Relaxed structures from a DFT study of a Si dangling bond (backed by three Si) near the interface of SiO2 on Si(001) (model 3)

They can include metastable forms and reference structures, such as a clean host or a free molecule. Learned potentials proposed many of the starting structures, and made any amorphous part.

A periodic cell (H11O138Si266, net moment 1 μB), relaxed in HSE06:
415
Lattice="10.8886 10.8886 0 -10.8886 10.8886 0 0.5359 0.1607 30.0152" pbc="T T T"
O -8.061 8.188 0.178
O 2.815 8.185 0.172
O -2.566 2.701 0.274
O -2.562 13.588 0.275
Si 1.663 7.095 0.626
Si -6.944 9.31 0.647
Si 3.937 9.302 0.643
Si -6.477 15.016 0.646
Si 4.411 14.997 0.637
Si 1.676 17.984 0.628
Si -9.592 12.158 0.721
Si 1.297 12.159 0.727
Si -1.738 19.975 0.746
Si -3.423 7.372 0.798
Si -1.736 9.103 0.762
Si -3.631 12.446 0.793
Si 7.253 12.445 0.787
Si -1.451 3.769 0.854
Si -1.448 14.657 0.856
Si -3.412 18.242 0.856
Si 2.829 5.414 1.872
Si 2.84 16.3 1.868
Si -2.561 5.51 1.997
Si -5.3 8.205 1.964
Si 0.094 8.204 1.988
Si 5.576 8.187 1.958
Si -8.059 10.907 1.99
Si 2.833 10.906 1.989
Si -2.561 16.38 2.018
Si 0.094 19.085 1.98
Si -2.579 10.841 2.117
Si 8.307 10.831 2.099
Si 5.675 13.649 2.064
Si -5.215 13.652 2.064
Si 0.061 2.609 2.18
Si 0.064 13.5 2.185
Si 1.496 4.08 3.33
Si -6.656 6.761 3.278
Si 4.224 6.756 3.284
Si -6.661 12.268 3.336
Si 4.23 12.266 3.337
Si 1.503 14.971 3.329
Si -3.91 4.156 3.409
Si -1.167 6.784 3.392
Si -9.434 9.557 3.359
Si -4.039 9.564 3.423
Si 1.459 9.56 3.363
Si 6.85 9.552 3.407
Si -3.915 15.034 3.424
Si -1.165 17.673 3.391
Si 9.64 12.147 3.517
Si -1.245 12.155 3.528
Si -8.033 8.147 4.648
Si 0.17 5.426 4.746
Si -5.326 5.465 4.736
Si 2.855 8.149 4.653
Si -2.603 8.163 4.702
Si -8.029 13.621 4.703
Si 2.863 13.62 4.703
Si 0.178 16.314 4.746
Si -5.329 16.353 4.741
Si -2.605 19.048 4.696
Si -2.592 2.729 4.759
Si 0.15 10.843 4.828
Si -5.353 10.928 4.773
Si 5.54 10.923 4.765
Si -2.591 13.616 4.772
Si 0.145 21.729 4.824
Si -1.204 4.068 6.098
Si -3.954 6.819 6.089
Si 1.524 6.807 6.074
Si -6.71 9.515 6.065
Si -1.254 9.492 6.117
Si 4.182 9.516 6.065
Si -9.384 12.258 6.095
Si -3.97 12.274 6.118
Si 1.508 12.261 6.098
Si 6.92 12.275 6.11
Si -6.679 14.978 6.085
Si -1.201 14.961 6.101
Si 4.214 14.979 6.082
Si -3.955 17.708 6.088
Si 1.528 17.696 6.074
Si -1.257 20.378 6.114
Si -2.586 5.435 7.429
Si 0.133 8.139 7.44
Si -5.327 8.183 7.44
Si 5.562 8.183 7.44
Si -8.048 10.88 7.443
Si 2.844 10.88 7.443
Si -2.585 16.326 7.43
Si 0.133 19.027 7.437
Si 0.14 2.711 7.467
Si 2.864 5.452 7.456
Si -2.601 10.892 7.458
Si 8.287 10.894 7.454
Si -5.323 13.632 7.459
Si 0.142 13.601 7.469
Si 5.568 13.631 7.456
Si 2.868 16.341 7.456
Si 1.504 4.077 8.806
Si -1.22 6.779 8.791
Si 4.221 6.818 8.822
Si -3.978 9.545 8.809
Si 1.474 9.52 8.796
Si 6.911 9.547 8.807
Si -1.236 12.246 8.828
Si 9.652 12.245 8.826
Si -6.688 12.257 8.781
Si 4.203 12.258 8.781
Si -3.942 14.98 8.808
Si 1.507 14.967 8.807
Si 6.947 14.979 8.807
Si -1.219 17.669 8.791
Si 4.223 17.706 8.822
Si 1.473 20.408 8.795
Si -2.601 8.146 10.115
Si -2.601 19.037 10.114
Si 0.136 5.422 10.156
Si 2.838 8.181 10.172
Si -5.343 10.929 10.154
Si 0.129 10.871 10.171
Si 5.546 10.929 10.154
Si -8.017 13.611 10.164
Si -2.601 13.617 10.189
Si 2.873 13.611 10.165
Si 8.287 13.616 10.189
Si -5.291 16.341 10.169
Si 0.137 16.312 10.156
Si 5.599 16.34 10.17
Si 2.838 19.07 10.172
Si 0.128 21.76 10.171
Si -1.217 4.086 11.537
Si -3.928 6.811 11.524
Si 1.499 6.771 11.514
Si -1.265 9.491 11.482
Si 9.623 9.492 11.483
Si -6.704 9.586 11.513
Si 4.185 9.586 11.513
Si -9.374 12.237 11.505
Si 1.516 12.238 11.505
Si -4.014 12.286 11.542
Si 6.875 12.286 11.542
Si -6.644 14.973 11.524
Si -1.217 14.976 11.536
Si 4.246 14.973 11.525
Si -3.928 17.701 11.523
Si 1.499 17.66 11.514
Si 0.166 2.703 12.844
Si 0.069 8.089 12.825
Si -5.316 8.218 12.803
Si 5.573 8.218 12.803
Si -2.675 10.838 12.798
Si 8.214 10.838 12.799
Si 0.166 13.592 12.844
Si 0.069 18.979 12.825
Si 2.908 5.444 12.882
Si -2.572 5.45 12.911
Si -8.043 10.922 12.937
Si 2.846 10.922 12.938
Si -2.572 16.34 12.909
Si 2.908 16.333 12.882
Si -5.332 13.662 12.98
Si 5.557 13.662 12.981
Si 1.431 9.439 14.12
Si -1.29 12.199 14.05
Si 9.599 12.199 14.052
Si 1.431 20.327 14.121
Si 1.557 4.047 14.209
Si 4.275 6.888 14.19
Si -4.009 9.522 14.237
Si 6.879 9.522 14.238
Si 1.557 14.936 14.209
Si 4.275 17.776 14.191
Si -1.233 6.791 14.315
Si -3.926 15.049 14.329
Si 6.963 15.048 14.331
Si -1.234 17.68 14.314
Si -6.696 12.296 14.369
Si 4.192 12.297 14.369
Si -0.01 10.754 15.376
Si 10.879 10.753 15.377
Si 2.814 8.174 15.51
Si -2.512 13.56 15.505
Si 8.377 13.56 15.507
Si 2.815 19.063 15.512
Si 0.212 5.388 15.564
Si -5.13 5.762 15.643
Si 5.759 5.762 15.642
Si -2.645 8.188 15.629
Si 8.244 8.187 15.629
Si 0.213 16.277 15.562
Si 3.031 2.97 15.746
Si -5.311 10.9 15.659
Si 5.578 10.9 15.659
Si 3.03 13.858 15.747
O 1.05 0.88 16.103
O 1.048 11.77 16.102
Si -0.785 3.65 16.753
Si -0.787 14.541 16.75
Si 4.207 4.63 16.85
Si 1.781 6.56 16.868
Si -6.883 9.632 16.878
Si 4.004 9.631 16.875
Si -1.501 9.755 16.881
Si 9.387 9.755 16.882
Si -3.628 12.043 16.899
Si 7.261 12.043 16.9
Si 4.206 15.518 16.85
Si 1.781 17.449 16.868
Si 0.811 2.015 17.232
O 2.326 2.609 17.236
Si 0.807 12.906 17.231
O 2.323 13.498 17.237
Si -3.988 7.132 17.252
Si 6.902 7.13 17.252
O 3.002 5.608 17.404
O -2.549 10.911 17.407
O 8.34 10.911 17.408
O 3.002 16.496 17.404
H -7.796 10.567 17.589
H 3.092 10.566 17.588
H -1.2 4.045 18.11
O -5.883 14.898 18.124
H -1.203 14.936 18.108
O 5.006 14.898 18.123
O 1.053 7.205 18.172
O -0.909 8.991 18.204
O -4.144 12.897 18.19
O 6.744 12.897 18.191
O 1.051 18.091 18.172
O -0.91 19.878 18.205
Si -5.517 8.542 18.384
Si 5.371 8.54 18.379
O 0.295 1.249 18.558
O 0.285 12.141 18.555
O -3.346 4.457 18.893
O -1.343 6.444 18.943
Si -0.283 7.679 18.929
Si -4.591 14.295 18.866
Si 6.299 14.296 18.865
O -3.348 15.345 18.897
O -1.345 17.332 18.946
Si -0.284 18.567 18.931
Si -2.914 6.019 19.125
Si -2.916 16.907 19.127
O -4.906 9.82 19.238
O 5.979 9.82 19.232
O -6.12 7.524 19.531
O 4.768 7.523 19.527
Si 0.02 1.243 20.144
Si 0.021 12.135 20.142
O 0.151 8.133 20.418
O -5.061 14.003 20.366
O 5.831 14.008 20.367
O 0.152 19.02 20.419
O -1.563 12.075 20.524
O 9.322 12.068 20.513
O 0.656 2.6 20.708
O -3.173 6.303 20.717
Si -5.238 10.4 20.719
Si 5.646 10.401 20.712
O -10.2 10.773 20.736
O 0.691 10.775 20.728
O 4.662 11.677 20.744
O 0.666 13.49 20.701
O -3.176 17.191 20.719
O -6.227 11.672 20.751
O -7.643 13.836 21.015
O 3.253 13.841 21.027
Si -6.32 7.669 21.137
Si 4.564 7.672 21.132
Si -6.179 13.22 21.221
Si 4.717 13.223 21.223
O 1.595 4.956 21.429
Si 0.04 9.436 21.368
O -3.852 10.888 21.364
O 7.033 10.884 21.358
O 1.595 15.847 21.427
Si 0.036 20.321 21.371
O 3.045 7.254 21.478
O -5.97 9.203 21.538
O 4.909 9.208 21.53
O 3.049 18.141 21.486
Si 1.782 3.338 21.587
O -1.539 9.704 21.621
O 9.344 9.699 21.617
Si -2.296 11.132 21.63
Si 8.589 11.127 21.621
Si 1.784 14.228 21.588
O -5.355 6.698 21.982
O 5.532 6.707 21.982
Si -3.869 6.106 22.172
Si -3.874 16.996 22.173
Si 2.337 6.077 22.328
Si 2.339 16.962 22.331
O -3.92 4.553 22.642
O -3.934 15.442 22.641
O 0.778 9.166 22.768
O -5.68 13.396 22.751
O 5.227 13.389 22.751
O 0.767 20.047 22.774
O 1.539 2.816 23.091
O 3.484 5.265 23.127
O -2.142 11.813 23.077
O 8.743 11.813 23.065
O 1.53 13.706 23.09
O 3.479 16.139 23.13
O 1.353 6.711 23.431
O -3.143 6.944 23.355
O 1.357 17.595 23.435
O -3.146 17.827 23.358
Si -4.701 14.372 23.594
Si 6.201 14.371 23.594
H 1.964 3.25 23.835
H 1.96 14.133 23.835
Si 0.672 8.077 23.951
Si 0.669 18.957 23.956
O -0.855 7.752 24.274
O -0.854 18.619 24.284
O -3.687 13.438 24.429
O 7.219 13.443 24.433
Si -2.801 12.09 24.515
Si 8.098 12.089 24.509
Si 3.919 5.116 24.663
Si -2.292 7.215 24.704
O -5.577 15.203 24.672
O 5.32 15.201 24.667
Si 3.921 15.993 24.664
Si -2.299 18.099 24.709
O -3.705 10.804 24.953
O 7.186 10.81 24.951
O 2.72 4.236 25.318
O 4.079 6.559 25.35
O 1.373 8.648 25.269
O 2.729 15.109 25.329
O 4.077 17.441 25.341
O 1.37 19.533 25.272
O -2.145 5.819 25.527
O -1.581 12.348 25.541
O 9.332 12.332 25.522
O -2.17 16.709 25.545
O -2.936 8.362 25.659
O 7.951 8.368 25.654
O 5.44 8.826 25.75
O -5.446 8.817 25.751
Si -4.004 9.549 25.94
Si 6.885 9.554 25.937
H -8.034 10.596 25.885
H 2.846 10.607 25.887
O 0.779 2.673 26.19
O 0.747 13.593 26.191
Si -6.34 7.643 26.439
Si 4.548 7.655 26.444
Si -8.734 9.433 26.441
Si 2.148 9.442 26.441
Si 2.047 3.57 26.626
Si 2.038 14.454 26.633
Si -0.721 2.227 26.65
Si -0.745 13.135 26.667
O -1.514 3.607 26.987
Si -1.903 5.185 26.996
O -1.547 14.509 27.018
Si -1.904 16.097 27.02
O -7.647 8.375 27.055
O 3.24 8.388 27.056
O -7.716 13.537 27.319
O 3.135 13.499 27.329
O -3.962 10.17 27.443
O 6.93 10.17 27.442
O -5.51 15.038 27.449
O 5.318 15.02 27.432
O 1.635 4.763 27.621
O -5.49 6.814 27.552
O 5.399 6.834 27.563
O 1.09 9.959 27.554
O 1.654 15.648 27.638
O 1.104 20.841 27.56
O -0.691 6.019 27.704
O -0.661 16.918 27.687
O -3.273 5.361 27.829
O -5.495 12.337 27.778
O 5.372 12.318 27.768
O -0.543 12.072 27.881
O 10.349 12.058 27.872
O -3.243 16.331 27.892
Si -6.279 13.725 28.025
Si 4.577 13.699 28.023
Si 6.036 16.318 28.11
Si -4.833 16.354 28.135
Si -4.726 11.11 28.516
Si 6.157 11.105 28.512
Si 0.582 5.517 28.579
Si 0.135 10.765 28.579
Si 11.027 10.756 28.577
Si 0.595 16.412 28.581
O -0.961 9.739 29.202
O 9.93 9.724 29.19
O 1.384 6.707 29.317
O -5.781 10.189 29.329
O 5.109 10.177 29.328
O 1.4 17.601 29.317
H -3.173 7.283 29.384
O -3.662 11.797 29.51
O 7.214 11.809 29.501
O 0.01 4.451 29.636
O -6.478 14.039 29.601
O 4.405 14.011 29.603
O 0.003 15.357 29.639
H 2.394 2.353 29.749
O 5.785 16.227 29.715
O -5.105 16.261 29.736
H 2.384 13.255 29.762
O -9.936 11.229 29.886
O 0.961 11.231 29.883

A periodic cell (H11O138Si266, charge -1), relaxed in HSE06:
415
Lattice="10.8886 10.8886 0 -10.8886 10.8886 0 0.5359 0.1607 30.0152" pbc="T T T"
O -8.069 8.189 0.18
O 2.823 8.18 0.181
O -2.569 2.7 0.282
O -2.568 13.594 0.284
Si -3.487 18.179 0.507
Si 1.675 7.089 0.632
Si -6.483 14.986 0.649
Si 1.656 17.993 0.634
Si -6.954 9.312 0.65
Si 3.974 9.274 0.665
Si -9.591 12.171 0.736
Si 1.298 12.162 0.739
Si 4.41 15 0.651
Si -1.818 19.909 0.735
Si -3.424 7.374 0.81
Si -1.733 9.101 0.774
Si 7.26 12.433 0.803
Si -3.635 12.454 0.798
Si -1.453 3.765 0.862
Si -1.483 14.698 0.877
Si 2.839 5.408 1.877
Si 5.667 8.145 1.902
Si 2.83 16.305 1.869
Si -2.562 5.509 2.004
Si -5.306 8.208 1.968
Si 0.102 8.201 1.991
Si -8.062 10.91 1.999
Si 2.844 10.899 1.985
Si -2.615 16.473 1.95
Si 0.063 19.096 1.969
Si -2.578 10.846 2.118
Si 8.313 10.808 2.098
Si 5.675 13.644 2.069
Si -5.208 13.657 2.082
Si 0.049 2.605 2.198
Si 0.052 13.518 2.177
Si 1.496 4.08 3.331
Si -6.663 6.762 3.281
Si 4.257 6.776 3.255
Si -6.658 12.269 3.342
Si 4.228 12.263 3.342
Si 1.497 14.973 3.333
Si -3.913 4.153 3.415
Si -1.165 6.785 3.395
Si -9.446 9.549 3.351
Si 6.835 9.542 3.389
Si -4.04 9.567 3.423
Si 1.466 9.563 3.363
Si -3.889 15.072 3.396
Si -1.182 17.66 3.365
Si 9.621 12.139 3.521
Si -1.242 12.164 3.527
Si 2.871 8.145 4.637
Si -8.038 8.153 4.648
Si 0.173 5.426 4.749
Si -5.328 5.467 4.737
Si -2.603 8.165 4.702
Si -8.029 13.621 4.706
Si 2.862 13.623 4.7
Si 0.17 16.328 4.736
Si -5.326 16.356 4.726
Si -2.607 19.048 4.672
Si -2.594 2.729 4.767
Si 0.151 10.846 4.823
Si -5.351 10.93 4.777
Si 5.549 10.921 4.761
Si -2.594 13.633 4.757
Si 0.142 21.728 4.82
Si -1.205 4.07 6.1
Si -3.955 6.821 6.088
Si 1.533 6.812 6.066
Si -6.711 9.515 6.066
Si -1.252 9.496 6.115
Si 4.185 9.519 6.058
Si -9.387 12.256 6.092
Si -3.965 12.285 6.11
Si 1.508 12.263 6.096
Si 6.914 12.277 6.114
Si -6.673 14.984 6.077
Si -1.198 14.966 6.093
Si 4.211 14.98 6.082
Si -3.952 17.712 6.075
Si 1.526 17.696 6.072
Si -1.264 20.372 6.103
Si -2.585 5.439 7.43
Si 0.138 8.141 7.434
Si -5.327 8.185 7.44
Si 5.564 8.183 7.431
Si -8.048 10.881 7.442
Si 2.846 10.88 7.438
Si 8.288 10.893 7.448
Si -2.586 16.329 7.421
Si 0.13 19.03 7.431
Si 0.141 2.712 7.466
Si 2.867 5.454 7.451
Si -2.6 10.899 7.453
Si -5.322 13.636 7.454
Si 0.141 13.605 7.464
Si 5.568 13.635 7.457
Si 2.867 16.346 7.454
Si 1.506 4.08 8.802
Si -1.218 6.784 8.788
Si 4.224 6.821 8.816
Si -3.976 9.55 8.805
Si 1.475 9.523 8.793
Si 6.911 9.547 8.802
Si -1.234 12.249 8.825
Si 9.65 12.245 8.823
Si -6.686 12.26 8.777
Si 4.203 12.259 8.778
Si -3.94 14.983 8.802
Si 1.507 14.969 8.803
Si 6.946 14.983 8.808
Si -1.22 17.67 8.786
Si 4.223 17.707 8.822
Si 1.47 20.408 8.792
Si -2.599 8.151 10.112
Si -2.601 19.038 10.11
Si 0.138 5.424 10.152
Si 2.839 8.182 10.168
Si -5.343 10.932 10.151
Si 0.129 10.873 10.169
Si 5.547 10.93 10.15
Si -8.016 13.613 10.161
Si -2.601 13.62 10.186
Si 2.873 13.613 10.161
Si 8.288 13.617 10.186
Si -5.29 16.343 10.165
Si 0.137 16.314 10.152
Si 5.6 16.344 10.17
Si 2.837 19.072 10.169
Si 0.128 21.761 10.169
Si -1.217 4.088 11.533
Si -3.926 6.815 11.523
Si 1.499 6.772 11.511
Si -1.264 9.494 11.481
Si 9.623 9.493 11.48
Si -6.704 9.588 11.51
Si 4.186 9.588 11.51
Si -9.373 12.239 11.502
Si 1.516 12.239 11.503
Si -4.013 12.287 11.539
Si 6.875 12.286 11.54
Si -6.643 14.975 11.521
Si -1.216 14.977 11.533
Si 4.245 14.975 11.523
Si -3.928 17.702 11.52
Si 1.498 17.661 11.512
Si 0.167 2.705 12.841
Si 0.07 8.091 12.824
Si -5.316 8.22 12.801
Si 5.573 8.22 12.8
Si -2.675 10.839 12.798
Si 8.214 10.839 12.797
Si 0.166 13.594 12.842
Si 0.069 18.98 12.823
Si 2.908 5.445 12.879
Si -2.571 5.452 12.908
Si -8.043 10.924 12.935
Si 2.847 10.923 12.935
Si -2.572 16.341 12.907
Si 2.908 16.334 12.88
Si -5.332 13.664 12.978
Si 5.557 13.663 12.979
Si 9.6 12.2 14.05
Si 1.431 9.44 14.119
Si -1.288 12.2 14.05
Si 1.431 20.329 14.118
Si 1.558 4.048 14.206
Si 4.275 6.889 14.188
Si -4.009 9.524 14.237
Si 6.879 9.523 14.236
Si 1.557 14.937 14.208
Si 4.275 17.778 14.189
Si -1.233 6.792 14.313
Si -3.926 15.05 14.327
Si 6.963 15.05 14.328
Si -1.234 17.681 14.313
Si -6.697 12.298 14.367
Si 4.192 12.298 14.368
Si -0.01 10.754 15.376
Si 10.879 10.755 15.376
Si 2.815 8.175 15.509
Si -2.513 13.561 15.504
Si 8.376 13.561 15.504
Si 2.814 19.064 15.509
Si 0.213 5.389 15.561
Si -5.13 5.762 15.641
Si 5.758 5.762 15.64
Si -2.646 8.187 15.629
Si 8.243 8.188 15.628
Si 0.212 16.278 15.561
Si 3.03 2.971 15.745
Si -5.311 10.901 15.659
Si 5.578 10.901 15.659
Si 3.03 13.859 15.746
O 1.048 0.879 16.109
O 1.048 11.766 16.109
Si -0.786 3.652 16.75
Si 4.207 4.631 16.848
Si -0.787 14.541 16.75
Si 4.206 15.519 16.849
Si 1.782 6.56 16.866
Si -6.883 9.63 16.876
Si 4.006 9.63 16.876
Si -1.503 9.754 16.88
Si 9.386 9.756 16.879
Si -3.628 12.043 16.899
Si 7.26 12.044 16.898
Si 1.781 17.45 16.866
Si 0.809 2.019 17.233
O 2.324 2.611 17.236
Si 0.808 12.907 17.232
O 2.323 13.499 17.237
Si -3.988 7.13 17.253
Si 6.901 7.13 17.251
O 3.002 5.609 17.404
O -2.549 10.911 17.408
O 8.339 10.912 17.408
O 3.002 16.498 17.404
H -7.794 10.564 17.592
H 3.095 10.564 17.592
H -1.202 4.047 18.108
O -5.884 14.898 18.122
H -1.201 14.935 18.109
O 5.004 14.9 18.124
O 1.051 7.202 18.17
O -0.91 8.99 18.204
O -4.144 12.896 18.191
O 6.744 12.898 18.19
O 1.052 18.093 18.17
O -0.91 19.88 18.203
Si -5.519 8.538 18.382
Si 5.37 8.537 18.382
O 0.293 1.258 18.562
O 0.288 12.145 18.56
O -3.349 4.457 18.898
O -1.345 6.444 18.947
Si -0.284 7.678 18.929
Si -4.591 14.295 18.864
Si 6.297 14.295 18.865
O -3.348 15.345 18.895
O -1.343 17.333 18.943
Si -0.284 18.568 18.928
Si -2.916 6.019 19.129
Si -2.915 16.907 19.126
O -4.911 9.818 19.236
O 5.98 9.816 19.235
O -6.123 7.522 19.531
O 4.767 7.521 19.53
Si 0.023 1.246 20.148
Si 0.02 12.133 20.147
O 0.154 8.131 20.416
O -5.06 14.005 20.365
O 5.827 14.003 20.366
O 0.152 19.022 20.416
O -1.565 12.069 20.523
O 9.326 12.071 20.521
O 0.663 2.6 20.715
O -3.173 6.301 20.722
Si -5.241 10.397 20.718
Si 5.651 10.395 20.717
O -10.196 10.773 20.732
O 0.691 10.772 20.729
O 0.661 13.487 20.712
O -3.172 17.19 20.718
O -6.224 11.673 20.753
O 4.664 11.67 20.751
O -7.638 13.837 21.027
O 3.25 13.831 21.027
Si -6.323 7.666 21.137
Si 4.569 7.665 21.137
Si -6.173 13.221 21.226
Si 4.715 13.217 21.226
O 1.596 4.956 21.437
Si 0.041 9.431 21.369
O -3.852 10.878 21.36
O 7.038 10.882 21.358
O 1.598 15.841 21.432
Si 0.041 20.321 21.371
O 3.05 7.249 21.487
O -5.976 9.202 21.536
O 4.918 9.2 21.536
O 3.047 18.135 21.486
Si 1.786 3.338 21.597
O -1.539 9.697 21.618
O 9.35 9.701 21.62
Si -2.297 11.124 21.629
Si 8.593 11.128 21.628
Si 1.785 14.223 21.595
O -5.355 6.698 21.982
O 5.536 6.694 21.98
Si -3.871 6.104 22.178
Si -3.866 16.993 22.175
Si 2.341 6.073 22.339
Si 2.338 16.959 22.337
O -3.925 4.55 22.644
O -3.918 15.438 22.64
O 0.78 9.162 22.768
O -5.665 13.392 22.752
O 5.222 13.389 22.753
O 0.78 20.048 22.769
O 1.541 2.814 23.099
O 3.481 5.252 23.136
O -2.145 11.804 23.074
O 8.743 11.813 23.072
O 1.537 13.701 23.097
O 3.478 16.141 23.138
O 1.357 6.712 23.439
O -3.147 6.94 23.361
O 1.348 17.594 23.433
O -3.14 17.83 23.354
Si -4.687 14.371 23.597
Si 6.197 14.368 23.599
H 1.968 3.243 23.846
H 1.962 14.129 23.845
Si 0.671 8.077 23.956
Si 0.671 18.962 23.956
O -0.858 7.75 24.267
O -0.857 18.64 24.274
O -3.673 13.436 24.431
O 7.214 13.438 24.434
Si -2.795 12.082 24.518
Si 8.093 12.083 24.517
Si 3.924 5.107 24.672
Si -2.293 7.213 24.709
O -5.564 15.206 24.668
O 5.316 15.2 24.671
Si 3.918 15.993 24.674
Si -2.294 18.102 24.71
O 7.183 10.801 24.949
O -3.706 10.801 24.956
O 2.736 4.216 25.332
O 4.075 6.558 25.342
O 1.365 8.655 25.273
O 2.726 15.109 25.334
O 4.078 17.442 25.347
O 1.38 19.532 25.267
O -2.142 5.819 25.532
O -1.564 12.326 25.531
O 9.325 12.331 25.529
O -2.149 16.706 25.528
O -2.935 8.363 25.661
O 7.948 8.364 25.653
O -5.445 8.814 25.759
O 5.439 8.82 25.754
Si -4.004 9.548 25.949
Si 6.883 9.55 25.947
H -8.034 10.594 25.893
H 2.848 10.601 25.897
O 0.768 2.681 26.18
O 0.767 13.564 26.185
Si -6.342 7.643 26.45
Si 4.547 7.645 26.447
Si -8.74 9.434 26.448
Si 2.149 9.438 26.451
Si 2.043 3.558 26.637
Si 2.038 14.447 26.642
Si -0.725 2.227 26.658
Si -0.728 13.117 26.659
O -1.522 3.607 26.991
Si -1.902 5.187 27.005
O -1.524 14.495 26.987
Si -1.904 16.078 27.004
O -7.65 8.375 27.059
O 3.235 8.375 27.054
O -7.744 13.505 27.339
O 3.145 13.503 27.332
O 6.927 10.178 27.441
O -5.568 15.031 27.441
O 5.327 15.02 27.439
O -3.957 10.168 27.45
O 1.634 4.758 27.624
O -5.492 6.812 27.56
O 5.392 6.816 27.555
O 1.093 9.95 27.566
O 1.635 15.637 27.64
O 1.088 20.838 27.552
O -0.685 6.018 27.706
O -0.674 16.903 27.683
O -3.271 5.372 27.833
O -5.502 12.324 27.761
O 5.376 12.319 27.779
O -3.274 16.246 27.827
O -0.541 12.059 27.878
O 10.353 12.064 27.877
Si -6.298 13.704 28.029
Si 4.584 13.699 28.035
Si -4.847 16.332 28.128
Si 6.037 16.319 28.122
Si -4.73 11.111 28.52
Si 6.156 11.1 28.528
Si 0.585 5.514 28.588
Si 0.138 10.76 28.591
Si 11.027 10.757 28.589
Si 0.579 16.407 28.59
O -0.959 9.733 29.21
O 9.933 9.747 29.209
O 1.39 6.703 29.322
O -5.784 10.185 29.33
O 5.105 10.177 29.335
O 1.397 17.595 29.313
H -3.171 7.286 29.394
O -3.674 11.808 29.512
O 7.215 11.809 29.51
O 0.006 4.449 29.641
O -6.468 13.989 29.613
O 4.404 14.019 29.611
O -0.008 15.354 29.648
O -5.128 16.219 29.721
O 5.789 16.228 29.725
H 2.389 2.406 29.8
H 2.386 13.25 29.767
O -9.889 11.247 29.858
O 0.959 11.234 29.892
